Relaxed point defects in Sr2Hf3O8 (C2/m)

Each is one defect in a periodic cell, named by the atoms that it adds and removes. Nearby atoms may have rearranged, and its site needn't be the most stable one. Unless it was free, the lattice is the bulk crystal's, which may come from another functional.

One interstitial Sb atom (Hf15O40SbSr10, charge -3), loosely relaxed in r2SCAN:
66
Lattice="-7.8533 -3.2577 5.1049 2.0821 -3.2577 10.1967 -5.9296 9.7732 0.0043" pbc="T T T"
Hf -5.906 9.719 0.028
O -1.326 1.327 0.462
Sb -3.36 3.224 1.942
O -5.957 3.238 2.158
O -5.678 6.436 2.293
Hf -7.044 4.929 2.525
Hf -6.906 8.019 2.521
O -8.295 6.533 2.703
O -2.233 -0.09 3.011
Sr -10.171 6.455 4.282
O -6.388 -1.924 4.53
O -0.529 -1.563 4.519
O -6.528 1.824 4.546
O -6.543 4.71 4.537
Sr -4.395 3.271 4.727
Hf -1.882 -0.074 5.05
Hf -7.941 3.24 5.109
O -3.358 -1.463 5.569
O -3.366 1.279 5.591
O -9.281 1.881 5.619
O -9.343 4.661 5.67
O -3.309 5.206 5.656
Sr -5.565 -0.043 5.823
Sr -5.542 6.49 5.915
Sr -11.485 3.149 5.99
O -1.59 -0.033 7.132
O -7.474 -3.369 7.157
O -7.545 -0.004 7.202
O -7.506 3.321 7.158
O -7.531 6.533 7.351
Hf -2.956 -1.72 7.575
Hf -2.914 1.663 7.555
O -4.214 3.264 7.636
Hf -2.843 4.795 7.609
Hf -8.802 4.968 7.635
Hf -8.863 -1.494 7.71
Hf -8.887 1.465 7.731
O -4.23 -3.273 7.753
O -4.205 -0.017 8.074
O -4.181 6.466 8.115
O -10.104 3.343 8.171
O -9.331 -0.018 9.051
Sr -6.101 -3.326 9.34
Sr -0.202 -0.025 9.314
Sr -6.089 3.28 9.315
O -2.518 -1.52 9.512
O -2.54 1.514 9.502
O -8.381 4.822 9.647
O -8.187 -2.128 9.659
O -8.18 2.102 9.68
Hf -9.698 3.321 10.203
Hf -3.714 -0.013 10.267
O -5.246 -1.465 10.718
O -5.262 1.403 10.691
O -5.263 5.063 10.724
Sr -7.554 -0.024 10.795
O -11.187 4.686 10.784
Sr -1.53 -3.16 11.075
O -9.406 3.265 12.293
O -9.462 -0.036 12.402
O -3.571 -3.259 12.565
Hf -4.922 -1.728 12.734
Hf -4.824 -4.838 12.759
O -6.169 -3.34 12.935
O -6.305 -0.007 13.247
O -10.263 1.746 14.696

One interstitial Sb atom (Hf15O40SbSr10, charge -1), loosely relaxed in r2SCAN:
66
Lattice="-7.8533 -3.2577 5.1049 2.0821 -3.2577 10.1967 -5.9296 9.7732 0.0043" pbc="T T T"
O -1.331 1.366 0.484
O -5.641 6.486 2.256
Sb -3.502 3.257 2.491
Hf -6.944 4.957 2.462
Hf -6.911 8.041 2.511
O -8.232 6.514 2.68
O -2.235 -0.066 3.007
Sr -10.128 6.517 4.256
O -6.386 -1.896 4.496
O -0.499 -1.496 4.499
O -6.573 1.841 4.492
O -6.569 4.731 4.486
Hf -8.006 3.288 4.993
Hf -1.872 -0.024 5.052
Sr -4.676 3.273 5.23
O -3.301 -1.433 5.596
O -9.3 1.894 5.604
O -9.347 4.687 5.641
O -3.304 1.34 5.664
O -3.273 5.177 5.679
Sr -5.539 -0.05 5.784
Sr -5.525 6.545 5.881
Sr -11.492 3.181 5.974
O -7.476 -3.297 7.146
O -7.469 3.308 7.069
O -7.565 0.013 7.15
O -1.542 -0.01 7.156
O -7.483 6.54 7.375
Hf -2.869 -1.711 7.587
Hf -8.791 -1.565 7.634
Hf -8.797 1.58 7.635
Hf -2.806 1.678 7.623
Hf -8.788 4.985 7.614
O -4.14 3.268 7.723
O -4.168 -3.244 7.785
O -4.243 -0.012 8.001
O -10.073 3.351 8.125
O -4.161 6.474 8.103
O -9.514 0.012 8.746
Sr -6.115 -3.338 9.308
Sr -6.114 3.342 9.31
Sr -0.236 -0.025 9.432
O -8.207 -2.033 9.596
O -2.516 -1.408 9.58
O -2.529 1.4 9.604
O -8.196 2.053 9.588
O -8.349 4.786 9.616
Hf -4.009 -0.021 10.054
Hf -9.705 3.308 10.177
O -5.36 1.429 10.641
O -5.376 -1.448 10.669
O -5.252 5.104 10.721
Sr -7.585 0.006 10.816
O -11.175 4.672 10.753
Sr -1.539 -3.165 11.048
O -3.716 -0.019 12.089
O -9.374 3.274 12.264
O -3.564 -3.246 12.491
O -9.389 -0.021 12.505
Hf -4.823 -4.806 12.731
Hf -4.887 -1.717 12.687
Hf -10.638 1.578 12.741
O -6.149 -3.298 12.957
O -6.209 0.011 13.137
O -10.236 1.802 14.726
Hf -11.666 3.223 15.292

One interstitial Sb atom (Hf15O40SbSr10, charge +1), loosely relaxed in r2SCAN:
66
Lattice="-7.8533 -3.2577 5.1049 2.0821 -3.2577 10.1967 -5.9296 9.7732 0.0043" pbc="T T T"
O -1.421 1.502 0.591
Sb -3.589 2.821 1.599
O -5.591 3.371 2.053
O -5.591 6.492 2.31
Hf -6.944 5.014 2.559
Hf -6.846 8.065 2.55
O -8.195 6.568 2.785
O -2.209 -0.057 3.035
O -2.19 3.321 3.131
Sr -10.167 6.506 4.298
O -6.436 -1.856 4.518
O -0.452 -1.43 4.536
O -6.433 1.845 4.509
O -6.478 4.697 4.543
Sr -4.346 3.284 4.662
Hf -1.914 -0.061 5.087
Hf -7.883 3.254 5.057
O -3.354 1.335 5.602
O -9.296 4.644 5.639
O -3.324 -1.456 5.664
O -9.211 1.817 5.651
O -3.335 5.166 5.67
Sr -5.571 -0.038 5.865
Sr -11.49 3.199 5.898
Sr -5.553 6.527 5.923
O -7.482 3.263 7.144
O -7.482 -3.216 7.178
O -1.603 0.005 7.164
O -7.522 6.523 7.44
O -7.514 -0.017 7.451
Hf -2.905 1.738 7.557
O -4.226 3.291 7.648
Hf -2.879 4.838 7.646
Hf -8.827 4.962 7.622
Hf -2.894 -1.728 7.651
Hf -8.728 -1.607 7.726
Hf -8.73 1.594 7.657
O -4.188 -3.268 7.861
O -4.283 0.001 8.04
O -10.103 3.237 8.105
O -4.212 6.534 8.125
Sr -0.116 0.12 9.138
Sr -6.11 3.308 9.326
Sr -6.112 -3.265 9.424
O -2.638 1.522 9.538
O -8.282 1.892 9.633
O -8.348 4.651 9.59
O -8.32 -1.897 9.689
O -2.523 -1.358 9.662
Hf -4.037 0.098 10.024
Hf -9.752 3.25 10.172
O -11.16 4.661 10.739
O -5.267 -1.368 10.755
O -5.364 1.449 10.76
O -5.239 5.12 10.758
Sr -1.527 -3.423 11.031
Sr -7.499 0.01 11.015
O -9.41 3.248 12.267
O -3.485 -3.314 12.515
O -9.451 0.011 12.515
Hf -4.785 -4.831 12.712
Hf -4.731 -1.732 12.712
O -6.053 -3.239 12.859
O -6.106 -0.01 13.198
O -10.331 1.847 14.747
Hf -5.786 -6.481 15.283

One interstitial Sb atom (Hf15O40SbSr10, charge +3), loosely relaxed in r2SCAN:
66
Lattice="-7.8533 -3.2577 5.1049 2.0821 -3.2577 10.1967 -5.9296 9.7732 0.0043" pbc="T T T"
O -1.573 1.485 0.573
Sb -3.611 1.707 1.39
O -5.302 3.032 1.957
O -5.565 6.487 2.413
O -2.42 3.1 2.513
Hf -7.014 5.115 2.633
Hf -6.671 8.144 2.609
O -8.201 6.68 2.87
O -2.175 -0.023 3.051
Sr -4.286 3.301 4.423
O -6.585 -1.809 4.55
O -6.457 1.856 4.509
O -6.458 4.682 4.539
Sr -10.271 6.512 4.504
O -0.396 -1.331 4.576
Hf -1.896 0.015 5.111
Hf -7.874 3.263 5.081
O -3.331 1.408 5.625
O -9.319 1.881 5.606
O -3.297 -1.407 5.699
O -9.27 4.679 5.678
O -3.375 5.122 5.684
Sr -5.56 0.014 5.891
Sr -11.516 3.284 5.895
Sr -5.58 6.527 5.91
O -7.46 -3.18 7.136
O -1.567 0.039 7.167
O -7.544 3.187 7.153
O -7.536 0.059 7.428
O -7.516 6.531 7.428
Hf -8.859 1.598 7.582
Hf -2.867 1.744 7.607
Hf -2.872 4.826 7.644
Hf -2.839 -1.688 7.655
Hf -8.623 -1.566 7.698
Hf -8.812 5.006 7.661
O -4.178 3.287 7.775
O -4.152 -3.212 7.911
O -4.183 0.004 8.131
O -10.177 3.246 8.08
O -4.255 6.525 8.095
Sr -0.117 0.185 9.164
Sr -6.105 3.253 9.241
Sr -6.057 -3.206 9.49
O -2.474 1.501 9.604
O -8.488 1.767 9.582
O -8.359 4.567 9.606
O -8.345 -1.784 9.654
O -2.253 -1.21 9.713
Hf -3.928 0.15 10.144
Hf -9.874 3.222 10.116
Hf -3.988 6.516 10.121
O -5.242 -1.306 10.738
O -11.221 4.647 10.74
O -5.253 1.507 10.829
O -5.232 5.046 10.828
Sr -7.49 0.051 11.023
Sr -7.582 5.108 11.786
O -9.392 3.34 12.253
O -3.541 -3.308 12.573
O -9.424 0.038 12.551
Hf -4.909 -4.817 12.728
Hf -4.8 -1.698 12.713
O -6.131 -3.208 12.781
O -6.06 0.036 13.181
O -10.366 1.899 14.75

One interstitial Sb atom (Hf15O40SbSr10, charge +5), loosely relaxed in r2SCAN:
66
Lattice="-7.8533 -3.2577 5.1049 2.0821 -3.2577 10.1967 -5.9296 9.7732 0.0043" pbc="T T T"
O -1.28 1.742 0.455
O -5.622 3.166 2.084
O -5.64 6.541 2.317
Hf -6.891 4.971 2.551
Hf -6.939 8.063 2.599
Hf -1.007 1.636 2.68
O -2.18 3.266 2.818
O -8.189 6.493 2.834
O -2.278 0.092 3.058
Sr -4.131 3.294 4.281
Sr -10.102 6.48 4.34
O -0.464 -1.378 4.525
O -6.381 4.554 4.555
O -6.632 -1.522 4.693
O -6.615 1.516 4.688
Sb -7.876 0.001 5.124
Hf -7.839 3.317 5.118
Hf -1.809 0.015 5.189
O -3.218 -1.425 5.634
O -9.117 1.525 5.555
O -3.218 1.487 5.689
O -9.318 4.53 5.653
O -3.318 5.112 5.709
Sr -11.582 3.299 5.915
Sr -5.588 6.492 5.91
Sr -5.088 0.012 5.964
O -7.461 0.002 7.062
O -7.578 -3.209 7.16
O -1.599 0.008 7.211
O -7.549 3.204 7.18
O -7.531 6.46 7.445
Hf -2.894 -1.79 7.644
O -4.209 -3.304 7.731
Hf -2.919 1.795 7.7
Hf -2.92 4.842 7.687
Hf -8.825 4.933 7.658
Hf -8.832 1.607 7.778
O -4.213 3.316 7.902
O -4.214 -0.005 8.13
O -10.141 3.155 8.126
O -4.197 6.571 8.164
Sr -6.12 -3.272 9.275
Sr -0.725 -0.008 9.38
Sr -6.156 3.287 9.431
O -8.426 4.661 9.634
O -8.274 -1.795 9.652
O -2.593 -1.485 9.655
O -2.594 1.43 9.709
O -8.352 1.83 9.68
Hf -4.003 -0.01 10.151
Hf -9.799 3.257 10.222
Hf -3.909 6.456 10.226
O -5.391 -1.459 10.794
O -5.348 1.383 10.815
O -11.244 4.684 10.766
O -5.364 5.22 10.791
Sr -1.687 -3.298 11.057
Sr -7.546 0.017 11.168
O -9.457 3.361 12.32
O -3.637 -3.265 12.517
Hf -4.838 -4.864 12.664
Hf -4.81 -1.637 12.662
O -9.457 0.05 12.712
O -6.09 -0.047 13.283
O -6.208 -3.259 13.382
O -10.281 1.989 14.796

One interstitial Sb atom (Hf15O40SbSr10, charge -2, atomic moments summing to 0.6 μB), loosely relaxed in r2SCAN:
66
Lattice="-7.8533 -3.2577 5.1049 2.0821 -3.2577 10.1967 -5.9296 9.7732 0.0043" pbc="T T T"
Hf -5.897 9.713 0.018
O -1.312 1.333 0.476
Sb -3.352 3.22 2.166
O -5.664 6.445 2.259
Hf -7.002 4.933 2.491
Hf -6.912 8.013 2.519
O -8.27 6.513 2.701
O -2.235 -0.094 3.018
Sr -10.152 6.473 4.277
O -6.383 -1.922 4.52
O -0.516 -1.55 4.514
O -6.528 1.833 4.514
O -6.531 4.711 4.502
Sr -4.469 3.261 4.916
Hf -1.876 -0.069 5.059
Hf -7.948 3.262 5.067
O -3.328 -1.466 5.6
O -3.34 1.282 5.639
O -9.267 1.886 5.611
O -9.33 4.671 5.661
O -3.295 5.197 5.674
Sr -5.55 -0.052 5.81
Sr -5.536 6.5 5.913
Sr -11.481 3.148 5.983
O -7.493 3.309 7.129
O -7.478 -3.348 7.16
O -7.54 -0.005 7.21
O -1.575 -0.033 7.16
O -7.504 6.53 7.387
Hf -2.909 -1.73 7.596
Hf -2.866 1.666 7.593
Hf -8.8 4.967 7.633
Hf -8.813 -1.539 7.685
Hf -8.835 1.507 7.696
O -4.189 3.255 7.658
O -4.201 -3.268 7.78
O -4.25 -0.027 8.044
O -4.17 6.453 8.118
O -10.092 3.344 8.155
O -9.43 -0.018 8.952
Sr -6.118 -3.355 9.325
Sr -6.109 3.316 9.307
Sr -0.215 -0.034 9.398
O -8.198 -2.1 9.642
O -2.536 -1.456 9.569
O -2.561 1.438 9.566
O -8.193 2.075 9.643
O -8.365 4.8 9.642
Hf -3.941 -0.028 10.13
Hf -9.701 3.313 10.199
O -5.352 -1.471 10.685
O -5.356 1.412 10.655
O -5.261 5.075 10.728
Sr -7.593 -0.018 10.804
O -11.186 4.673 10.781
Sr -1.531 -3.165 11.071
O -3.828 -0.025 12.193
O -9.394 3.26 12.288
O -3.578 -3.253 12.523
O -9.432 -0.043 12.462
Hf -4.917 -1.719 12.711
Hf -10.678 1.547 12.731
Hf -4.826 -4.826 12.754
O -6.161 -3.325 12.967
O -6.257 -0.007 13.207
O -10.248 1.754 14.713

One interstitial Sb atom (Hf15O40SbSr10, atomic moments summing to 0.6 μB), loosely relaxed in r2SCAN:
66
Lattice="-7.8533 -3.2577 5.1049 2.0821 -3.2577 10.1967 -5.9296 9.7732 0.0043" pbc="T T T"
O -1.313 1.442 0.529
Sb -3.614 3.306 2.137
O -5.647 6.501 2.267
Hf -6.953 4.982 2.493
Hf -6.911 8.059 2.52
O -8.231 6.527 2.717
O -2.23 -0.021 3.007
Sr -10.139 6.494 4.282
O -6.386 -1.893 4.502
O -0.491 -1.467 4.505
O -6.529 1.831 4.497
O -6.54 4.693 4.504
Hf -7.966 3.255 5.02
Sr -4.524 3.275 5.022
Hf -1.881 -0.025 5.06
O -3.309 -1.434 5.599
O -3.316 1.339 5.642
O -9.249 1.805 5.676
O -9.328 4.644 5.651
O -3.271 5.178 5.664
Sr -5.545 -0.05 5.808
Sr -5.528 6.539 5.885
Sr -11.487 3.198 5.968
O -7.444 3.292 7.107
O -7.474 -3.278 7.16
O -1.568 -0.005 7.154
O -7.478 0 7.328
O -7.492 6.541 7.379
Hf -2.892 -1.725 7.587
Hf -2.85 1.689 7.611
Hf -8.784 4.98 7.623
Hf -8.754 -1.576 7.664
Hf -8.679 1.61 7.678
O -4.179 3.274 7.653
O -4.178 -3.268 7.789
O -4.263 -0.01 8.005
O -10.039 3.299 8.132
O -4.176 6.492 8.109
O -9.726 0.04 8.506
Sr -6.121 -3.323 9.331
Sr -0.221 -0.029 9.311
Sr -6.082 3.346 9.335
O -8.245 -1.967 9.628
O -2.543 -1.401 9.577
O -2.571 1.412 9.596
O -8.185 2.002 9.633
O -8.328 4.757 9.615
Hf -4.042 -0.019 10.033
Hf -9.698 3.301 10.188
O -5.383 -1.436 10.694
O -5.358 1.427 10.686
O -11.155 4.669 10.747
O -5.269 5.141 10.737
Sr -7.546 0.006 10.914
Sr -1.544 -3.17 11.032
O -3.72 -0.032 12.135
O -9.38 3.26 12.277
O -3.555 -3.247 12.496
O -9.417 -0.021 12.52
Hf -4.798 -4.828 12.727
Hf -4.886 -1.739 12.699
Hf -10.67 1.575 12.74
O -6.14 -3.315 12.932
O -6.209 -0.007 13.176
O -10.281 1.804 14.732
Hf -11.675 3.248 15.292

One interstitial Sb atom (Hf15O40SbSr10, charge +2, atomic moments summing to 0.6 μB), loosely relaxed in r2SCAN:
66
Lattice="-7.8533 -3.2577 5.1049 2.0821 -3.2577 10.1967 -5.9296 9.7732 0.0043" pbc="T T T"
O -1.446 1.509 0.603
Sb -3.579 2.845 1.508
O -5.51 3.326 2.066
O -5.597 6.506 2.323
Hf -6.852 8.087 2.546
Hf -6.937 5.024 2.578
O -8.182 6.568 2.79
O -2.227 -0.003 3.022
O -2.27 3.285 3.04
Sr -10.158 6.509 4.306
O -6.436 -1.835 4.514
O -0.471 -1.408 4.528
O -6.464 1.831 4.516
O -6.496 4.681 4.557
Sr -4.37 3.287 4.692
Hf -1.925 -0.036 5.084
Hf -7.909 3.24 5.056
O -3.344 1.363 5.638
O -9.304 4.636 5.641
O -3.327 -1.44 5.662
O -9.279 1.794 5.659
O -3.337 5.158 5.682
Sr -5.57 -0.029 5.876
Sr -11.505 3.26 5.891
Sr -5.554 6.546 5.923
O -7.496 3.23 7.135
O -7.471 -3.205 7.169
O -1.597 0.002 7.166
O -7.522 6.519 7.447
O -7.515 0.001 7.462
Hf -2.892 -1.732 7.637
Hf -2.885 1.729 7.597
Hf -8.831 4.958 7.621
Hf -8.674 -1.615 7.724
Hf -8.73 1.608 7.657
O -4.206 3.282 7.699
Hf -2.875 4.839 7.654
O -4.185 -3.27 7.858
O -4.282 0.008 8.042
O -10.113 3.229 8.105
O -4.197 6.559 8.117
Sr -0.068 0.086 9.078
Sr -6.116 3.295 9.333
Sr -6.11 -3.275 9.429
O -2.575 1.448 9.598
O -8.312 1.86 9.632
O -8.339 4.626 9.581
O -8.325 -1.872 9.692
O -2.535 -1.374 9.672
Hf -4.073 0.075 10.01
Hf -9.762 3.24 10.169
O -11.142 4.663 10.734
O -5.287 -1.365 10.759
O -5.34 1.445 10.78
O -5.239 5.129 10.75
Sr -1.523 -3.448 10.976
Sr -7.513 0.021 11.039
O -9.394 3.252 12.265
O -3.456 -3.258 12.507
O -9.44 0.009 12.573
Hf -4.733 -4.83 12.701
Hf -4.772 -1.738 12.716
O -6.043 -3.264 12.818
O -6.093 -0.021 13.19
O -10.333 1.871 14.751
Hf -5.786 -6.469 15.266

One interstitial Sb atom (Hf15O40SbSr10, charge +4, atomic moments summing to 0.9 μB), loosely relaxed in r2SCAN:
66
Lattice="-7.8533 -3.2577 5.1049 2.0821 -3.2577 10.1967 -5.9296 9.7732 0.0043" pbc="T T T"
O -1.337 1.628 0.503
O -5.619 3.196 2.072
O -5.63 6.535 2.318
Hf -6.896 4.978 2.552
Hf -6.931 8.057 2.595
Hf -1.011 1.646 2.673
O -2.212 3.262 2.827
O -8.197 6.499 2.829
O -2.279 0.064 3.071
Sr -4.172 3.285 4.29
Sr -10.131 6.49 4.327
O -0.474 -1.394 4.537
O -6.578 -1.635 4.645
O -6.56 1.632 4.641
O -6.398 4.594 4.553
Sb -7.875 0.001 5.125
Hf -7.85 3.332 5.118
Hf -1.825 0.003 5.181
O -3.248 -1.428 5.646
O -9.172 1.636 5.603
O -3.246 1.466 5.682
O -9.313 4.581 5.66
O -3.327 5.107 5.698
Sr -11.55 3.286 5.926
Sr -5.581 6.495 5.925
Sr -5.133 0.008 5.97
O -7.569 -3.227 7.173
O -7.493 0.002 7.2
O -1.599 0.003 7.211
O -7.548 3.225 7.185
O -7.534 6.474 7.458
Hf -2.9 -1.778 7.653
Hf -2.914 1.781 7.687
Hf -2.915 4.838 7.677
Hf -8.829 4.937 7.666
O -4.21 -3.292 7.772
Hf -8.843 1.598 7.769
O -4.21 3.301 7.887
O -4.216 -0.001 8.129
O -10.145 3.187 8.138
O -4.197 6.55 8.159
Sr -6.133 -3.271 9.307
Sr -0.683 -0.007 9.37
Sr -6.163 3.281 9.418
O -8.417 4.668 9.645
O -8.295 -1.817 9.667
O -2.57 -1.465 9.658
O -2.566 1.431 9.694
O -8.357 1.841 9.684
Hf -3.989 0 10.158
Hf -9.799 3.258 10.224
Hf -3.895 6.442 10.227
O -5.371 -1.438 10.778
O -5.34 1.397 10.802
O -11.239 4.677 10.765
O -5.347 5.18 10.791
Sr -1.643 -3.283 11.049
Sr -7.533 0.015 11.138
O -9.452 3.331 12.31
O -3.603 -3.261 12.512
Hf -4.825 -4.854 12.677
Hf -4.804 -1.645 12.668
O -9.457 0.037 12.672
O -6.176 -3.258 13.246
O -6.098 -0.029 13.272
O -10.285 1.937 14.788
